Relaxed structures from a DFT study of Si substituting for Co at the Σ9 (221)[1-10] symmetric tilt grain boundary in fluorite CoSi2

They can include metastable forms and reference structures, such as a clean host or a free molecule. Learned potentials proposed many of the starting structures, and made any amorphous part.

A periodic cell (Co83Si169), relaxed in r2SCAN with the first 42 atoms held:
252
Lattice="11.276 0 0 0 11.276 0 0 0 24.9794" pbc="T T T"
Si 0.94 6.16 0.242
Si 4.698 6.16 0.242
Si 8.457 6.16 0.242
Co 2.819 4.987 0.597
Co 6.578 4.987 0.597
Co 10.336 4.987 0.597
Si 0.94 3.656 0.816
Si 4.698 3.656 0.816
Si 8.457 3.656 0.816
Si 2.819 9.243 1.074
Si 6.578 9.243 1.074
Si 10.336 9.243 1.074
Co 0.94 8.095 1.354
Co 4.698 8.095 1.354
Co 8.457 8.095 1.354
Si 2.819 6.859 1.876
Si 6.578 6.859 1.876
Si 10.336 6.859 1.876
Si 0.94 1.265 1.994
Si 4.698 1.265 1.994
Si 8.457 1.265 1.994
Si 0.94 6.903 22.986
Si 4.698 6.903 22.986
Si 8.457 6.903 22.986
Si 2.819 1.221 23.104
Si 6.578 1.221 23.104
Si 10.336 1.221 23.104
Co 0.94 2.457 23.626
Co 4.698 2.457 23.626
Co 8.457 2.457 23.626
Si 2.819 3.605 23.905
Si 6.578 3.605 23.905
Si 10.336 3.605 23.905
Si 0.94 9.294 24.164
Si 4.698 9.294 24.164
Si 8.457 9.294 24.164
Co 2.819 10.625 24.382
Co 6.578 10.625 24.382
Co 10.336 10.625 24.382
Si 0.94 0.522 24.738
Si 4.698 0.522 24.738
Si 8.457 0.522 24.738
Co 2.821 0.006 2.098
Co 6.579 0.003 2.106
Co 10.336 0.006 2.099
Si 2.818 4.388 2.748
Si 6.579 4.387 2.747
Si 10.338 4.388 2.748
Si 0.94 9.987 2.71
Si 4.698 9.985 2.714
Si 8.459 9.985 2.715
Co 0.94 3.139 3.119
Co 4.699 3.138 3.107
Co 8.458 3.138 3.108
Si 2.821 1.873 3.571
Si 6.579 1.872 3.572
Si 10.337 1.873 3.572
Si 0.941 7.505 3.602
Si 4.697 7.505 3.612
Si 8.461 7.505 3.612
Co 2.818 6.271 4.07
Co 6.579 6.274 4.071
Co 10.34 6.272 4.07
Si 2.82 10.67 4.405
Si 6.58 10.665 4.413
Si 10.342 10.67 4.405
Si 0.941 5.006 4.507
Si 4.702 5.008 4.489
Si 8.457 5.008 4.489
Co 0.943 9.418 4.872
Co 4.696 9.418 4.883
Co 8.466 9.419 4.883
Si 4.705 2.527 5.349
Si 8.459 2.527 5.349
Si 0.944 2.536 5.363
Si 2.822 8.161 5.382
Si 6.582 8.165 5.374
Si 10.341 8.161 5.383
Co 2.824 1.265 5.762
Co 6.582 1.264 5.764
Co 10.341 1.265 5.763
Si 0.946 0.01 6.216
Si 4.704 0.011 6.221
Si 8.462 0.011 6.222
Si 2.839 5.642 6.248
Si 10.326 5.643 6.249
Si 6.582 5.648 6.266
Co 4.705 4.386 6.713
Co 8.463 4.386 6.714
Co 0.945 4.396 6.764
Si 2.842 3.114 7.12
Si 6.585 3.12 7.128
Si 10.327 3.114 7.121
Si 0.946 8.806 7.078
Si 4.701 8.782 7.098
Si 8.468 8.783 7.099
Co 2.81 7.514 7.608
Co 6.586 7.535 7.586
Co 10.36 7.515 7.609
Si 0.947 6.314 7.943
Si 6.587 0.648 7.993
Si 2.829 0.653 7.993
Si 10.345 0.653 7.993
Si 4.721 6.275 8.035
Si 8.453 6.276 8.036
Co 0.95 10.659 8.418
Co 4.705 10.664 8.422
Co 8.47 10.666 8.423
Si 0.949 3.686 8.869
Si 4.729 3.774 8.891
Si 8.444 3.774 8.892
Si 2.832 9.438 8.873
Si 6.588 9.432 8.883
Si 10.344 9.439 8.873
Co 2.819 2.533 9.391
Co 6.587 2.517 9.39
Co 10.355 2.533 9.393
Si 4.705 1.268 9.748
Si 8.468 1.269 9.748
Si 0.949 1.251 9.752
Si 2.874 6.971 9.76
Si 6.587 6.963 9.76
Si 10.301 6.971 9.761
Co 4.71 5.689 10.302
Co 8.464 5.689 10.302
Si 2.944 4.355 10.542
Si 6.587 4.424 10.486
Si 10.23 4.356 10.544
Si 0.951 10.095 10.607
Si 4.714 10.062 10.621
Si 8.465 10.061 10.622
Si 0.95 5.59 10.803
Co 2.831 8.821 11.132
Co 10.347 8.82 11.133
Co 6.589 8.838 11.161
Si 4.725 7.673 11.431
Si 8.452 7.673 11.431
Si 0.951 7.836 11.574
Si 2.827 1.976 11.703
Si 6.588 2.001 11.688
Si 10.349 1.976 11.704
Co 0.95 0.661 11.903
Co 4.705 0.658 11.896
Co 8.47 0.658 11.896
Si 2.832 10.754 12.261
Si 6.587 10.774 12.262
Si 10.344 10.754 12.26
Si 6.591 5.062 12.744
Si 2.846 5.045 12.784
Si 10.335 5.044 12.785
Co 0.952 6.265 13.058
Co 4.712 6.25 13.085
Co 8.469 6.25 13.085
Si 2.858 7.582 13.316
Si 6.59 7.579 13.301
Si 10.321 7.581 13.316
Si 0.952 2.013 13.6
Si 4.71 2.006 13.593
Si 8.47 2.006 13.594
Co 2.833 3.145 13.914
Co 6.59 3.148 13.881
Co 10.347 3.144 13.915
Si 0.951 4.393 14.389
Si 4.72 4.386 14.388
Si 8.459 4.385 14.388
Si 2.833 9.982 14.487
Si 6.59 9.971 14.477
Si 10.347 9.982 14.486
Co 0.952 11.239 14.597
Co 4.715 11.236 14.592
Co 8.463 11.236 14.593
Si 2.832 1.249 15.231
Si 10.346 1.249 15.231
Si 6.589 1.257 15.223
Si 4.715 6.861 15.242
Si 8.464 6.862 15.242
Si 0.951 6.856 15.257
Co 2.829 8.105 15.593
Co 6.589 8.108 15.597
Co 10.348 8.106 15.594
Si 2.831 3.756 16.143
Si 6.589 3.754 16.13
Si 10.346 3.756 16.143
Si 0.95 9.375 16.068
Si 4.709 9.374 16.067
Si 8.466 9.374 16.067
Co 0.95 4.989 16.581
Co 4.708 4.991 16.577
Co 8.467 4.992 16.577
Si 0.949 0.587 16.912
Si 4.71 0.586 16.908
Si 8.465 0.586 16.908
Si 2.83 6.252 17.003
Si 6.587 6.253 17.004
Si 10.344 6.252 17.003
Co 2.829 1.833 17.393
Co 6.586 1.836 17.388
Co 10.343 1.833 17.393
Si 2.827 8.728 17.844
Si 6.585 8.729 17.844
Si 10.344 8.728 17.844
Si 0.947 3.097 17.892
Si 4.706 3.1 17.889
Si 8.465 3.1 17.889
Co 0.946 9.992 18.255
Co 4.704 9.993 18.254
Co 8.464 9.993 18.254
Si 2.824 11.244 18.724
Si 6.583 11.245 18.721
Si 10.342 11.243 18.724
Si 0.946 5.63 18.768
Si 4.706 5.63 18.767
Si 8.462 5.63 18.767
Co 2.826 6.883 19.222
Co 6.583 6.884 19.223
Co 10.341 6.883 19.222
Si 2.824 2.502 19.602
Si 6.582 2.502 19.598
Si 10.34 2.502 19.602
Si 0.944 8.148 19.632
Si 4.703 8.149 19.631
Si 8.461 8.149 19.631
Co 0.944 3.763 20.102
Co 4.704 3.763 20.1
Co 8.46 3.763 20.1
Si 0.943 10.629 20.476
Si 4.701 10.63 20.476
Si 8.46 10.63 20.476
Si 2.822 5.014 20.574
Si 6.581 5.014 20.574
Si 10.339 5.014 20.574
Co 2.821 0.617 20.912
Co 6.58 0.618 20.91
Co 10.339 0.617 20.912
Si 0.941 1.849 21.368
Si 4.699 1.849 21.368
Si 8.459 1.85 21.368
Si 2.821 7.505 21.405
Si 6.58 7.505 21.407
Si 10.338 7.505 21.406
Co 0.941 8.77 21.871
Co 4.7 8.771 21.872
Co 8.458 8.77 21.872
Si 2.819 10.013 22.237
Si 6.578 10.014 22.236
Si 10.337 10.013 22.237
Si 0.941 4.343 22.266
Si 4.7 4.342 22.265
Si 8.458 4.342 22.265
Co 2.82 5.64 22.876
Co 6.578 5.64 22.878
Co 10.337 5.64 22.876

A periodic cell (Co83Si169), relaxed in r2SCAN with the first 42 atoms held:
252
Lattice="11.276 0 0 0 11.276 0 0 0 24.9794" pbc="T T T"
Si 0.94 6.16 0.242
Si 4.698 6.16 0.242
Si 8.457 6.16 0.242
Co 2.819 4.987 0.597
Co 6.578 4.987 0.597
Co 10.336 4.987 0.597
Si 0.94 3.656 0.816
Si 4.698 3.656 0.816
Si 8.457 3.656 0.816
Si 2.819 9.243 1.074
Si 6.578 9.243 1.074
Si 10.336 9.243 1.074
Co 0.94 8.095 1.354
Co 4.698 8.095 1.354
Co 8.457 8.095 1.354
Si 2.819 6.859 1.876
Si 6.578 6.859 1.876
Si 10.336 6.859 1.876
Si 0.94 1.265 1.994
Si 4.698 1.265 1.994
Si 8.457 1.265 1.994
Si 0.94 6.903 22.986
Si 4.698 6.903 22.986
Si 8.457 6.903 22.986
Si 2.819 1.221 23.104
Si 6.578 1.221 23.104
Si 10.336 1.221 23.104
Co 0.94 2.457 23.626
Co 4.698 2.457 23.626
Co 8.457 2.457 23.626
Si 2.819 3.605 23.905
Si 6.578 3.605 23.905
Si 10.336 3.605 23.905
Si 0.94 9.294 24.164
Si 4.698 9.294 24.164
Si 8.457 9.294 24.164
Co 2.819 10.625 24.382
Co 6.578 10.625 24.382
Co 10.336 10.625 24.382
Si 0.94 0.522 24.738
Si 4.698 0.522 24.738
Si 8.457 0.522 24.738
Co 2.821 0.004 2.101
Co 6.579 0.004 2.097
Co 10.338 0.004 2.102
Si 2.821 4.382 2.747
Si 6.579 4.381 2.747
Si 10.339 4.382 2.747
Si 0.942 9.983 2.714
Si 4.7 9.983 2.709
Si 8.459 9.984 2.709
Co 0.942 3.137 3.106
Co 4.7 3.136 3.107
Co 8.46 3.136 3.107
Si 2.821 1.872 3.574
Si 6.58 1.874 3.566
Si 10.341 1.872 3.575
Si 0.943 7.5 3.614
Si 4.702 7.494 3.611
Si 8.46 7.494 3.612
Co 2.821 6.264 4.071
Co 6.582 6.259 4.073
Co 10.342 6.263 4.07
Si 2.825 10.665 4.407
Si 6.584 10.662 4.401
Si 10.343 10.665 4.407
Si 0.944 4.998 4.507
Si 4.701 4.998 4.505
Si 8.464 4.998 4.505
Co 0.947 9.417 4.883
Co 4.707 9.412 4.873
Co 8.463 9.412 4.874
Si 0.949 2.526 5.348
Si 4.705 2.523 5.35
Si 8.469 2.523 5.35
Si 6.585 8.15 5.373
Si 2.828 8.152 5.375
Si 10.344 8.153 5.374
Co 2.827 1.26 5.764
Co 6.588 1.261 5.75
Co 10.348 1.261 5.765
Si 0.951 0.003 6.221
Si 4.711 0.005 6.2
Si 8.466 0.005 6.201
Si 2.826 5.627 6.263
Si 6.589 5.616 6.267
Si 10.351 5.626 6.262
Co 0.951 4.367 6.734
Co 4.699 4.364 6.732
Co 8.48 4.363 6.733
Si 6.59 3.112 7.121
Si 0.953 8.763 7.091
Si 4.715 8.757 7.081
Si 8.466 8.757 7.082
Si 2.827 3.101 7.157
Si 10.355 3.101 7.159
Co 2.836 7.503 7.588
Co 6.592 7.495 7.586
Co 10.348 7.501 7.586
Si 2.845 0.633 7.973
Si 6.594 0.638 7.968
Si 10.343 0.635 7.975
Si 4.714 6.248 8.062
Si 8.471 6.248 8.062
Si 0.956 6.257 8.059
Co 0.956 10.654 8.429
Co 4.717 10.651 8.393
Co 8.473 10.65 8.395
Si 2.857 9.411 8.841
Si 6.596 9.409 8.84
Si 10.334 9.409 8.838
Si 0.958 3.772 8.918
Si 4.703 3.754 8.92
Si 8.491 3.753 8.921
Co 6.598 2.505 9.364
Co 2.807 2.466 9.45
Co 10.389 2.465 9.456
Si 0.961 1.233 9.706
Si 4.732 1.25 9.713
Si 8.463 1.25 9.714
Si 2.838 6.931 9.756
Si 6.595 6.927 9.755
Si 10.352 6.925 9.752
Co 0.96 5.64 10.352
Co 4.714 5.64 10.361
Co 8.476 5.639 10.359
Si 2.837 4.396 10.487
Si 6.596 4.384 10.483
Si 10.357 4.397 10.489
Si 0.956 9.947 10.528
Si 4.747 10.054 10.569
Si 8.451 10.052 10.571
Co 2.836 8.831 11.105
Co 6.597 8.823 11.109
Co 10.357 8.822 11.097
Si 0.959 7.645 11.405
Si 4.721 7.668 11.396
Si 8.47 7.665 11.395
Si 2.905 2.02 11.716
Si 6.606 2.021 11.679
Si 10.3 2.029 11.725
Co 4.75 0.679 11.87
Co 8.472 0.678 11.873
Si 0.977 0.405 12.158
Si 6.611 10.756 12.237
Si 10.11 10.607 12.348
Si 3.12 10.612 12.36
Si 2.828 5.117 12.723
Si 6.583 5.11 12.73
Si 10.339 5.116 12.726
Co 0.946 6.297 13.093
Co 4.7 6.3 13.082
Co 8.467 6.299 13.082
Si 2.824 7.628 13.305
Si 6.585 7.619 13.288
Si 10.345 7.626 13.304
Si 4.735 2.039 13.572
Si 8.436 2.037 13.577
Si 0.942 2.098 13.669
Co 2.827 3.168 13.823
Co 10.34 3.172 13.834
Co 6.585 3.198 13.881
Si 4.697 4.424 14.364
Si 8.469 4.425 14.367
Si 0.947 4.452 14.376
Si 6.58 9.988 14.466
Co 0.944 0.03 14.615
Si 2.803 10.016 14.566
Si 10.355 10.017 14.563
Co 4.697 11.255 14.555
Co 8.457 11.256 14.566
Si 2.846 1.293 15.214
Si 6.58 1.278 15.204
Si 10.317 1.291 15.217
Si 4.7 6.885 15.24
Si 8.466 6.885 15.24
Si 0.947 6.883 15.255
Co 2.819 8.129 15.617
Co 6.582 8.127 15.594
Co 10.345 8.128 15.615
Si 2.828 3.776 16.104
Si 6.583 3.779 16.121
Si 10.338 3.777 16.109
Si 0.941 9.387 16.1
Si 4.71 9.392 16.068
Si 8.451 9.392 16.069
Co 0.945 4.997 16.571
Co 4.699 5.005 16.566
Co 8.464 5.006 16.568
Si 0.943 0.622 16.936
Si 4.707 0.603 16.902
Si 8.455 0.603 16.904
Si 2.82 6.266 17.005
Si 6.581 6.268 16.994
Si 10.342 6.266 17.004
Co 2.83 1.86 17.373
Co 6.579 1.852 17.37
Co 10.33 1.859 17.375
Si 6.581 8.741 17.846
Si 0.942 3.116 17.885
Si 4.705 3.122 17.882
Si 8.454 3.12 17.882
Si 2.823 8.743 17.863
Si 10.338 8.743 17.862
Co 0.942 10.016 18.264
Co 4.702 10.011 18.25
Co 8.458 10.01 18.251
Si 2.824 11.268 18.719
Si 6.579 11.264 18.718
Si 10.334 11.268 18.72
Si 0.943 5.637 18.761
Si 4.701 5.639 18.761
Si 8.461 5.64 18.762
Co 2.82 6.892 19.225
Co 6.58 6.893 19.218
Co 10.34 6.892 19.225
Si 2.822 2.511 19.592
Si 6.579 2.508 19.59
Si 10.336 2.511 19.592
Si 0.941 8.16 19.632
Si 4.7 8.159 19.628
Si 8.457 8.159 19.628
Co 0.941 3.767 20.098
Co 4.701 3.77 20.096
Co 8.456 3.77 20.096
Si 0.94 10.64 20.484
Si 4.699 10.638 20.476
Si 8.456 10.638 20.476
Si 2.82 5.018 20.572
Si 6.578 5.022 20.57
Si 10.337 5.018 20.572
Co 2.82 0.628 20.909
Co 6.577 0.626 20.908
Co 10.334 0.628 20.909
Si 0.939 1.857 21.369
Si 4.698 1.858 21.367
Si 8.455 1.858 21.367
Si 2.82 7.508 21.41
Si 6.578 7.508 21.406
Si 10.337 7.508 21.41
Co 0.94 8.774 21.874
Co 4.698 8.774 21.87
Co 8.457 8.774 21.87
Si 2.818 10.021 22.233
Si 6.577 10.02 22.234
Si 10.335 10.02 22.233
Si 0.941 4.345 22.264
Si 4.699 4.344 22.263
Si 8.457 4.344 22.263
Co 2.82 5.639 22.875
Co 6.578 5.64 22.874
Co 10.336 5.64 22.876

A periodic cell (Co83Si169), relaxed in r2SCAN with the first 42 atoms held:
252
Lattice="11.276 0 0 0 11.276 0 0 0 24.9794" pbc="T T T"
Si 0.94 6.16 0.242
Si 4.698 6.16 0.242
Si 8.457 6.16 0.242
Co 2.819 4.987 0.597
Co 6.578 4.987 0.597
Co 10.336 4.987 0.597
Si 0.94 3.656 0.816
Si 4.698 3.656 0.816
Si 8.457 3.656 0.816
Si 2.819 9.243 1.074
Si 6.578 9.243 1.074
Si 10.336 9.243 1.074
Co 0.94 8.095 1.354
Co 4.698 8.095 1.354
Co 8.457 8.095 1.354
Si 2.819 6.859 1.876
Si 6.578 6.859 1.876
Si 10.336 6.859 1.876
Si 0.94 1.265 1.994
Si 4.698 1.265 1.994
Si 8.457 1.265 1.994
Si 0.94 6.903 22.986
Si 4.698 6.903 22.986
Si 8.457 6.903 22.986
Si 2.819 1.221 23.104
Si 6.578 1.221 23.104
Si 10.336 1.221 23.104
Co 0.94 2.457 23.626
Co 4.698 2.457 23.626
Co 8.457 2.457 23.626
Si 2.819 3.605 23.905
Si 6.578 3.605 23.905
Si 10.336 3.605 23.905
Si 0.94 9.294 24.164
Si 4.698 9.294 24.164
Si 8.457 9.294 24.164
Co 2.819 10.625 24.382
Co 6.578 10.625 24.382
Co 10.336 10.625 24.382
Si 0.94 0.522 24.738
Si 4.698 0.522 24.738
Si 8.457 0.522 24.738
Co 2.82 0.007 2.093
Co 6.578 0.006 2.098
Co 10.338 0.006 2.098
Si 2.819 4.386 2.748
Si 6.579 4.383 2.746
Si 10.336 4.382 2.746
Si 0.941 9.986 2.71
Si 4.699 9.986 2.71
Si 8.458 9.986 2.708
Co 0.941 3.136 3.105
Co 4.699 3.136 3.105
Co 8.458 3.135 3.109
Si 2.82 1.873 3.573
Si 6.578 1.873 3.573
Si 10.337 1.873 3.573
Si 0.94 7.502 3.611
Si 4.7 7.502 3.611
Si 8.458 7.501 3.61
Co 2.82 6.272 4.075
Co 6.579 6.268 4.068
Co 10.337 6.268 4.069
Si 2.822 10.667 4.4
Si 6.581 10.667 4.403
Si 10.34 10.667 4.403
Si 0.94 5.004 4.491
Si 4.7 5.004 4.491
Si 8.458 5.003 4.494
Co 0.942 9.419 4.876
Co 4.703 9.419 4.875
Co 8.461 9.419 4.872
Si 0.946 2.527 5.349
Si 4.701 2.526 5.349
Si 8.461 2.523 5.354
Si 2.823 8.161 5.375
Si 6.585 8.158 5.37
Si 10.337 8.158 5.37
Co 2.824 1.258 5.761
Co 6.579 1.259 5.763
Co 10.346 1.259 5.763
Si 0.945 0.007 6.221
Si 4.705 0.006 6.221
Si 8.463 0.01 6.21
Si 2.824 5.639 6.264
Si 6.585 5.633 6.257
Si 10.338 5.633 6.258
Co 0.946 4.379 6.713
Co 4.702 4.379 6.712
Co 8.463 4.378 6.719
Si 2.825 3.116 7.125
Si 6.584 3.118 7.125
Si 10.343 3.118 7.126
Si 0.93 8.769 7.077
Si 4.721 8.769 7.076
Si 8.464 8.778 7.082
Co 2.826 7.524 7.602
Co 6.592 7.513 7.587
Co 10.337 7.513 7.588
Si 6.583 0.648 7.987
Si 10.348 0.648 7.987
Si 2.828 0.657 7.982
Si 0.932 6.259 8.03
Si 4.722 6.259 8.029
Si 8.466 6.255 8.052
Co 0.954 10.642 8.428
Co 4.704 10.641 8.427
Co 8.467 10.663 8.405
Si 6.611 9.418 8.848
Si 10.324 9.419 8.848
Si 2.829 9.45 8.774
Si 0.952 3.775 8.902
Si 4.704 3.776 8.901
Si 8.466 3.777 8.913
Co 2.829 2.501 9.385
Co 6.58 2.52 9.379
Co 10.352 2.52 9.38
Si 0.946 1.275 9.743
Si 4.711 1.275 9.743
Si 8.466 1.272 9.722
Si 2.828 6.845 9.7
Si 6.61 6.934 9.746
Si 10.321 6.934 9.747
Co 0.961 5.668 10.325
Co 4.693 5.669 10.323
Co 8.465 5.654 10.36
Si 2.828 4.376 10.491
Si 6.578 4.401 10.488
Si 10.352 4.401 10.489
Si 0.846 10.116 10.59
Si 4.812 10.115 10.589
Si 8.467 10.078 10.607
Co 6.592 8.841 11.125
Co 10.342 8.841 11.125
Si 2.829 8.829 11.222
Si 0.833 7.607 11.423
Si 4.825 7.606 11.424
Si 8.467 7.674 11.419
Si 2.829 2.013 11.684
Si 6.573 2.005 11.682
Si 10.361 2.006 11.683
Co 0.946 0.635 11.897
Co 4.71 0.634 11.897
Co 8.467 0.694 11.873
Si 6.634 10.774 12.274
Si 10.298 10.774 12.275
Si 2.827 10.862 12.395
Si 2.834 5.055 12.734
Si 6.601 5.086 12.741
Si 10.344 5.087 12.742
Co 0.967 6.265 13.095
Co 4.7 6.263 13.096
Co 8.471 6.277 13.086
Si 6.602 7.591 13.318
Si 10.337 7.591 13.319
Si 2.833 7.462 13.502
Si 0.949 2.017 13.582
Si 4.716 2.016 13.581
Si 8.471 2.032 13.575
Co 2.832 3.155 13.875
Co 6.589 3.168 13.87
Co 10.352 3.169 13.871
Si 0.952 4.397 14.382
Si 4.711 4.396 14.382
Si 8.47 4.407 14.375
Si 2.833 9.976 14.535
Si 6.582 9.995 14.483
Si 10.359 9.995 14.483
Co 0.962 11.26 14.612
Co 4.703 11.26 14.613
Co 8.47 11.256 14.566
Si 2.831 1.275 15.233
Si 6.59 1.273 15.215
Si 10.348 1.273 15.214
Si 8.471 6.876 15.242
Si 0.947 6.866 15.268
Si 4.719 6.865 15.268
Co 6.588 8.124 15.597
Co 10.352 8.124 15.598
Co 2.832 8.117 15.661
Si 2.831 3.767 16.125
Si 6.592 3.766 16.122
Si 10.346 3.766 16.122
Si 0.946 9.389 16.085
Si 4.716 9.389 16.085
Si 8.469 9.393 16.058
Co 0.949 4.992 16.579
Co 4.711 4.992 16.579
Co 8.468 5.001 16.571
Si 0.949 0.602 16.916
Si 4.71 0.602 16.916
Si 8.468 0.598 16.897
Si 2.829 6.247 17.026
Si 6.59 6.261 17.003
Si 10.345 6.261 17.003
Co 6.592 1.847 17.38
Co 10.341 1.847 17.38
Co 2.828 1.851 17.392
Si 6.588 8.739 17.848
Si 10.345 8.739 17.848
Si 0.945 3.108 17.89
Si 4.71 3.108 17.89
Si 8.466 3.114 17.886
Si 2.828 8.742 17.886
Co 8.465 10.005 18.247
Co 0.944 10.008 18.266
Co 4.71 10.008 18.265
Si 2.826 11.258 18.724
Si 6.588 11.26 18.72
Si 10.34 11.26 18.72
Si 0.946 5.634 18.77
Si 4.707 5.634 18.77
Si 8.465 5.635 18.764
Co 2.826 6.884 19.238
Co 6.585 6.89 19.221
Co 10.343 6.89 19.221
Si 2.825 2.51 19.602
Si 6.585 2.507 19.596
Si 10.341 2.507 19.596
Si 0.944 8.154 19.635
Si 4.706 8.154 19.634
Si 8.463 8.158 19.627
Co 0.943 3.767 20.103
Co 4.705 3.766 20.103
Co 8.462 3.769 20.099
Si 0.943 10.637 20.485
Si 4.703 10.637 20.485
Si 8.461 10.635 20.474
Si 2.823 5.014 20.58
Si 6.583 5.019 20.573
Si 10.339 5.019 20.573
Co 2.822 0.624 20.912
Co 6.582 0.623 20.91
Co 10.338 0.623 20.91
Si 0.941 1.854 21.369
Si 4.701 1.854 21.369
Si 8.459 1.856 21.368
Si 2.822 7.507 21.416
Si 6.581 7.507 21.408
Si 10.339 7.507 21.408
Co 0.941 8.773 21.874
Co 4.7 8.773 21.874
Co 8.459 8.772 21.87
Si 2.82 10.018 22.236
Si 6.579 10.018 22.235
Si 10.336 10.018 22.235
Si 0.941 4.345 22.267
Si 4.701 4.344 22.267
Si 8.459 4.344 22.265
Co 2.82 5.64 22.883
Co 6.578 5.64 22.877
Co 10.337 5.641 22.877
